Relaxed structures: amorphous In53Ge22Zn13Al12 oxide

A learned potential made each cell by melting and quenching, and DFT then relaxed it at 0 K.

A cell of the glass, with its volume free (Al5Ge9In21O62Zn5), relaxed in r2SCAN+rVV10:
102
Lattice="10.9849 0 0 0 10.9849 0 0 0 10.9849" pbc="T T T"
Al 3.045 5.722 0.091
Al 8.42 1.309 0.177
In 5.428 3.695 0.226
O 7.232 4.875 0.383
O 3.289 3.968 0.48
In 2.203 9.61 0.563
In 4.739 7.767 0.882
O 0.235 5.918 1.059
O 0.794 2.928 1.276
In 7.415 9.278 1.283
Al 10.57 4.233 1.355
O 8.94 7.751 1.488
O 2.108 0.502 1.719
O 9.216 1.274 1.701
O 3.966 9.518 1.737
O 5.148 2.307 1.783
O 3.556 6.26 1.776
In 2.943 2.553 1.966
In 7.846 6.024 2.006
Zn 0.238 1.087 2.082
O 1.068 8.364 2.169
O 6.318 7.586 2.305
Ge 0.625 6.734 2.58
O 9.493 4.666 2.689
O 7.396 10.505 2.953
Al 3.362 5.503 3.321
Ge 8.688 0.701 3.365
In 3.488 10.722 3.4
O 10.334 10.825 3.353
O 3.797 3.856 3.522
O 1.61 5.6 3.503
O 7.844 2.381 3.56
In 5.854 3.14 3.571
O 6.785 5.145 3.589
O 10.58 2.445 3.728
O 2.361 1.631 4.032
Al 9.139 3.498 3.987
O 10.572 7.076 4.001
In 0.28 9.182 4.051
In 6.052 7.018 4.305
O 5.078 0.682 4.524
O 2.245 9.536 4.584
O 7.787 8.138 4.678
Ge 0.977 2.288 4.811
O 4.086 6.255 4.776
O 5.128 8.826 4.967
In 6.662 10.236 5.018
O 8.425 0.445 5.179
In 0.467 5.823 5.463
O 1.014 3.85 5.598
O 5.714 3.512 5.659
O 9.093 3.794 5.72
In 3.328 8.178 5.724
O 10.254 9.109 5.87
Zn 4.057 4.613 6.001
Ge 8.71 8.329 6.128
O 0.329 1.391 6.221
In 4.613 1.648 6.333
O 1.794 7.015 6.434
Zn 9.856 10.98 6.385
O 3.212 3.047 6.836
In 7.387 3.348 6.919
O 9.036 6.776 6.863
O 7.732 9.522 7.012
O 3.254 0.186 7.148
In 10.657 3.224 7.268
O 6.471 1.493 7.378
O 0.096 5.241 7.53
Zn 1.51 0.752 7.85
O 4.062 5.447 7.824
O 3.5 8.456 7.834
O 6.252 7.214 7.943
O 10.885 10.618 8.047
Ge 9.988 6.356 8.277
O 8.922 3.392 8.406
In 2.18 6.956 8.529
Ge 3.668 10.071 8.474
O 1.118 2.484 8.744
O 6.707 4.539 8.7
Ge 5.518 5.883 8.735
In 2.99 3.585 8.847
O 5.357 10.274 8.847
In 6.968 8.89 8.9
O 0.134 7.502 9.003
In 6.114 1.143 9.408
O 4.615 2.531 9.625
Ge 10.226 10.31 9.613
O 2.023 5.249 9.674
O 8.995 5.968 9.664
O 8.958 9.074 9.655
O 2.537 10.581 9.68
Ge 8.226 4.215 9.932
O 9.837 0.975 10.136
Zn 0.192 2.463 10.389
O 7.385 2.559 10.432
O 4.828 5.809 10.393
O 2.821 7.604 10.648
O 6.376 8.3 10.762
O 7.286 0.001 10.877
O 9.709 3.722 10.911
In 10.214 7.645 10.905
O 0.166 9.598 10.942

A cell of the glass, with its volume free (Al4Ge9In20O59Zn5), relaxed in r2SCAN+rVV10:
97
Lattice="10.6708 0 0 0 10.6708 0 0 0 10.6708" pbc="T T T"
O 4.261 2.8 0.04
Ge 9.265 2.176 0.097
Al 6.123 2.324 0.214
O 7.713 1.441 0.625
O 0.325 2.279 0.557
O 10.54 8.189 0.624
In 0.687 0.182 0.736
O 8.341 6.417 0.958
O 4.018 9.121 1.096
O 9.094 3.724 1.196
O 2.222 4.122 1.162
Ge 5.789 9.131 1.313
O 7.708 9.252 1.364
Al 0.353 3.972 1.542
Ge 3.914 3.629 1.641
Ge 9.854 6.972 1.721
O 5.984 0.147 1.946
O 5.769 2.932 1.944
In 7.096 4.647 1.925
O 4.659 5.222 2.027
Ge 7.841 0.247 2.241
O 9.665 0.292 2.181
O 0.046 5.604 2.42
O 5.758 7.743 2.522
Al 3.133 9.385 2.598
O 1.616 10.35 2.579
O 3.45 2.43 2.871
Al 4.38 6.669 2.968
O 2.926 7.668 3.008
O 0.341 3.152 3.191
O 9.58 7.778 3.295
O 7.585 1.597 3.443
In 5.263 1.45 3.48
O 7.73 5.693 3.558
In 1.75 1.663 3.733
In 7.431 7.734 3.794
O 7.874 9.783 3.827
In 10.306 9.809 3.838
O 4.171 10.207 3.79
In 9.339 2.307 4.258
In 9.732 5.581 4.385
O 4.431 6.136 4.647
O 0.095 0.95 4.842
Zn 2.301 7.267 4.788
O 0.955 8.694 5.05
O 5.433 2.727 5.058
O 8.829 3.977 5.298
O 0.96 5.957 5.326
Zn 4.366 4.239 5.408
O 2.791 1.125 5.483
Zn 7.595 10.497 5.564
O 6.569 7.614 5.719
O 2.539 3.775 5.914
In 3.842 10.12 5.877
O 9.329 6.909 6.112
O 9.326 9.584 6.086
O 3.533 8.087 6.15
Ge 4.959 7.002 6.29
Ge 10.477 8.25 6.305
O 5.86 10.586 6.435
O 8.346 1.426 6.54
Zn 5.978 1.865 6.619
Ge 1.32 4.82 6.61
In 1.662 2.006 6.935
O 4.886 5.362 6.96
O 0.16 3.567 7.08
In 8.435 3.446 7.262
In 7.753 7.328 7.518
In 9.493 0.219 7.842
O 0.826 0.47 7.924
O 0.49 8.465 7.871
O 5.462 7.744 7.985
O 6.437 2.864 8.084
O 7.651 5.292 8.124
O 1.76 5.65 8.096
O 3.748 10.593 8.143
O 7.872 9.461 8.37
In 5.816 9.918 8.51
O 2.892 2.624 8.595
Zn 1.967 9.763 8.673
In 5.665 4.639 8.755
O 9.133 2.982 9.213
O 9.149 7.134 9.156
In 0.629 7.021 9.407
Ge 3.674 1.305 9.56
In 2.289 4.34 9.729
O 2.307 8.171 9.726
O 5.444 0.921 9.833
O 4.097 5.492 9.842
In 4.199 7.538 9.833
In 8.789 5.062 9.983
O 9.686 0.179 10.052
O 6.01 8.564 10.29
In 8.663 8.869 10.269
O 2.472 0.364 10.403
O 0.291 5.13 10.412
O 6.762 4.07 10.541

A cell of the glass, with its volume free (Al5Ge8In21O60Zn5), relaxed in r2SCAN+rVV10:
99
Lattice="11.0148 0 0 0 11.0148 0 0 0 11.0148" pbc="T T T"
O 7.339 3.8 0.189
O 7.376 7.282 0.162
O 10.248 4.436 0.932
O 5.889 10.046 0.856
O 0.533 10.618 0.906
Al 5.088 0.582 1.098
In 5.594 7.882 1.06
Al 1.046 8.957 1.192
Zn 2.362 4.358 1.282
O 8.516 10.201 1.364
O 3.489 1.049 1.542
Ge 10.715 6.156 1.547
In 8.792 8.189 1.494
In 7.623 2.295 1.572
O 9.6 1.897 1.674
O 1.301 2.588 1.91
O 10.855 7.977 2.025
Ge 10.701 3.201 2.144
O 1.211 5.603 2.239
O 4.192 7.065 2.222
O 2.257 9.484 2.329
O 5.974 1.514 2.361
O 3.921 4.223 2.369
In 1.664 0.524 2.512
O 9.137 6.162 2.49
O 7.059 7.804 2.812
In 4.192 2.376 3.12
Al 7.838 6.407 3.625
In 3.397 8.405 3.598
O 10.592 3.757 3.815
O 6.692 5.077 3.826
In 4.421 5.649 3.777
O 5.032 9.8 3.85
O 10.893 0.589 3.854
Zn 1.293 4.997 4.186
O 2.935 1.204 4.275
O 2.527 6.458 4.518
O 7.863 10.54 4.719
In 6.542 8.734 4.754
Ge 9.62 10.811 4.825
O 7.378 2.544 4.857
O 4.667 3.609 4.956
O 8.121 7.279 5.141
Ge 6.416 3.917 5.158
O 4.975 7.223 5.158
Zn 4.052 10.753 5.19
In 0.209 2.335 5.341
O 2.767 9.274 5.425
O 10.383 9.335 5.414
O 1.765 3.69 5.537
O 9.611 1.167 5.985
Zn 10.23 7.471 6.025
In 7.019 0.974 6.199
In 3.197 2.263 6.205
O 9.63 5.623 6.329
O 4.941 0.965 6.385
In 3.104 7.306 6.4
In 1.11 9.784 6.52
O 1.382 0.854 6.558
O 6.393 4.87 6.649
O 0.995 7.574 6.981
In 7.705 6.511 7.11
O 6.788 8.562 7.223
O 10.396 3.085 7.37
O 3.556 5.621 7.597
O 8.39 10.874 7.555
Al 9.377 1.523 7.773
O 7.753 2.27 7.799
Ge 9.988 4.712 7.778
O 3.968 8.71 7.849
Al 5.185 5.096 7.987
O 9.24 7.923 7.982
O 2.528 2.643 8.141
Ge 8.164 9.348 8.319
Zn 1.233 0.944 8.569
In 2.071 4.585 8.583
O 6.032 6.538 8.611
O 0.904 9.706 8.594
O 8.5 5.043 8.698
O 0.258 5.507 8.726
Ge 5.454 8.248 8.711
O 5.105 3.638 8.892
In 0.111 7.738 9.107
O 10.416 1.24 9.177
O 6.606 9.592 9.366
In 6.774 2.608 9.538
In 2.819 9.403 9.618
O 2.736 0.414 9.703
In 3.6 2.283 9.969
O 8.948 9.657 9.974
O 4.518 8.196 10.273
O 2.584 4.016 10.489
O 5.354 1.47 10.613
O 7.845 1.02 10.728
In 8.396 5.489 10.745
O 1.51 8.136 10.711
O 10.059 6.791 10.939
Ge 7.417 10.282 10.921
In 9.977 0.425 11.007

A cell of the glass, with its volume free (Al5Ge9In21O62Zn5), relaxed in r2SCAN+rVV10:
102
Lattice="10.8876 0 0 0 10.8876 0 0 0 10.8876" pbc="T T T"
O 4.943 8.507 0.021
O 10.231 9.01 0.277
O 2.377 0.992 0.383
In 6.952 4.072 0.422
O 10.584 0.876 0.592
O 9.004 3.54 0.693
O 6.302 6.048 0.845
Ge 8.835 8.051 0.789
In 1.124 10.251 0.754
In 4.145 1.843 0.938
O 9.142 6.357 1.053
Zn 6.214 9.773 1.091
O 2.08 8.516 1.307
O 0.623 3.572 1.636
Zn 3.915 8.069 1.63
O 7.756 10.881 1.783
O 3.621 3.556 2.018
Ge 9.851 3.22 2.159
O 6.679 3.302 2.43
In 2.148 4.955 2.394
O 8.855 8.44 2.567
O 0.624 6.348 2.828
O 5.345 8.909 2.802
O 4.954 0.984 2.865
Zn 6.956 1.415 2.861
O 3.455 6.676 2.954
O 9.438 1.792 3.082
O 9.042 4.434 3.247
In 9.464 6.491 3.218
O 0.449 10.132 3.165
In 1.605 8.108 3.326
In 9.162 10.391 3.405
Ge 7.179 4.458 3.68
O 7.295 6.24 3.68
O 2.907 9.907 3.719
Al 4.63 10.304 3.66
O 2.262 1.721 3.947
In 4.093 2.89 3.909
In 5.309 6.826 3.923
Ge 1.531 0.141 4.368
O 5.421 4.616 4.44
O 2.383 4.265 4.48
O 7.627 0.685 4.603
Al 1.347 2.8 5.137
O 0.232 1.205 5.199
In 9.195 2.201 5.179
O 7.561 3.58 5.193
O 10.715 3.731 5.206
O 1.822 7.702 5.327
O 9.882 6.622 5.384
O 9.581 9.619 5.361
O 4.975 10.179 5.375
O 5.067 2.322 5.646
O 4.467 7.111 5.801
In 2.493 5.832 5.854
In 3.304 9.017 6.116
O 1.815 10.457 6.068
Ge 6.055 3.714 6.214
In 6.326 0.602 6.264
Al 10.35 5.074 6.26
Ge 9.58 8.14 6.263
O 2.318 2.701 6.588
In 10.791 0.026 7.092
O 9.16 1.382 7.078
O 5.967 5.255 7.057
O 8.007 7.944 7.095
O 8.964 4.681 7.181
O 0.902 5.307 7.186
O 10.87 8.552 7.406
O 6.702 2.567 7.499
Al 4.72 6.65 7.56
O 3.319 5.616 7.828
O 3.933 8.366 7.984
Ge 2.482 1.882 8.087
In 7.735 6.079 8.089
O 6.296 10.511 8.167
O 3.959 0.931 8.338
In 8.785 2.924 8.458
O 1.066 0.967 8.598
Zn 7.689 9.258 8.569
Al 1.876 4.9 8.657
O 5.909 6.91 8.922
O 9.492 10.086 8.892
In 5.888 1.607 9.232
O 2.431 3.267 9.248
Ge 10.55 8.621 9.237
O 10.613 3.51 9.302
In 4.43 9.87 9.259
O 9.474 7.183 9.374
O 7.955 4.691 9.582
O 1.358 8.99 9.648
O 7.849 1.692 9.896
O 1.096 5.743 10.02
In 9.968 5.224 10.35
Zn 2.048 7.349 10.473
In 0.878 2.339 10.56
O 5.315 3.054 10.582
Ge 5.237 6.749 10.569
O 7.622 8.95 10.719
O 5.213 0.213 10.815
In 8.813 0.16 10.793
O 3.597 6.233 10.786

A cell of the glass, with its volume free (Al4Ge9In20O59Zn5), relaxed in r2SCAN+rVV10:
97
Lattice="10.7516 0 0 0 10.7516 0 0 0 10.7516" pbc="T T T"
Al 1.464 2.798 0.026
In 10.147 0.697 0.108
O 7.493 7.249 0.074
O 9.971 9.46 0.095
O 2.715 5.782 0.213
O 6.731 9.906 0.175
O 4.721 7.851 0.268
Ge 8.967 3.532 0.362
In 6.874 1.109 0.821
O 10.406 2.632 0.867
O 5.533 5.108 0.922
Ge 4.226 6.306 0.895
Ge 2.483 10.016 0.922
O 7.398 3.07 1.028
Al 10.252 6.306 1.098
O 9.04 5.024 1.233
O 1.424 0.62 1.316
In 8.315 8.96 1.278
Zn 5.259 9.35 1.514
O 2.179 3.074 1.688
In 7.266 6.085 1.793
O 8.693 0.376 1.918
O 5.269 0.664 2.156
O 0.729 5.952 2.25
O 9.283 7.35 2.209
O 3.366 9.326 2.275
O 6.631 8.218 2.491
O 3.779 6.299 2.604
Ge 1.571 1.87 2.875
In 2.265 4.876 3.007
O 0.18 0.982 3.557
Al 9.083 1.061 3.562
O 2.897 1.037 3.724
Ge 4.675 1.211 3.697
O 0.888 8.6 3.746
In 2.932 7.927 3.802
O 7.144 5.525 3.888
O 7.176 1.343 3.986
O 9.194 2.802 4.033
In 10.569 6.877 3.963
O 1.365 3.269 4.113
O 4.913 2.917 4.218
In 7.1 3.428 4.287
In 6.731 7.685 4.467
Zn 1.105 10.33 4.459
O 2.048 6.206 4.724
O 4.731 7.739 4.928
O 8.846 10.616 4.947
Al 10.544 3.468 4.969
O 10.12 5.148 5.027
O 8.801 7.556 5.136
O 5.194 0.3 5.153
Ge 7.094 0.259 5.435
O 2.726 9.558 5.453
O 6.864 9.281 5.925
Zn 4.039 3.118 5.97
In 8.318 5.623 5.988
O 7.447 3.751 6.331
In 4.713 9.263 6.32
O 4.504 4.933 6.376
Zn 2.874 6.178 6.446
In 9.412 9.14 6.384
O 0.466 10.525 6.402
O 10.746 2.991 6.713
Ge 1.834 9.259 6.967
O 7.249 0.893 7.1
O 3.217 1.97 7.193
O 6.684 6.594 7.367
O 3.176 7.976 7.443
O 0.474 8.171 7.366
In 1.187 1.451 7.502
O 9.428 6.026 7.643
O 1.945 5.188 7.829
Ge 5.462 5.384 7.779
In 7.562 2.645 8.232
In 10.697 4.568 8.218
O 8.666 8.872 8.328
O 5.143 9.92 8.283
O 2.335 10.338 8.277
O 6.252 4.192 8.778
In 7.18 10.275 8.86
In 3.988 1.112 8.964
O 4.251 5.903 8.976
In 8.204 6.818 9.038
O 8.97 3.816 9.363
Ge 2.709 4.885 9.419
In 0.184 8.398 9.426
In 3.765 8.644 9.374
O 0.958 1.556 9.571
O 8.413 1.109 9.653
O 5.825 1.767 9.715
O 3.337 3.212 9.925
O 1.013 4.286 9.975
O 10.268 6.633 10.139
Zn 5.378 3.595 10.443
O 1.926 8.7 10.588
O 3.801 10.564 10.626
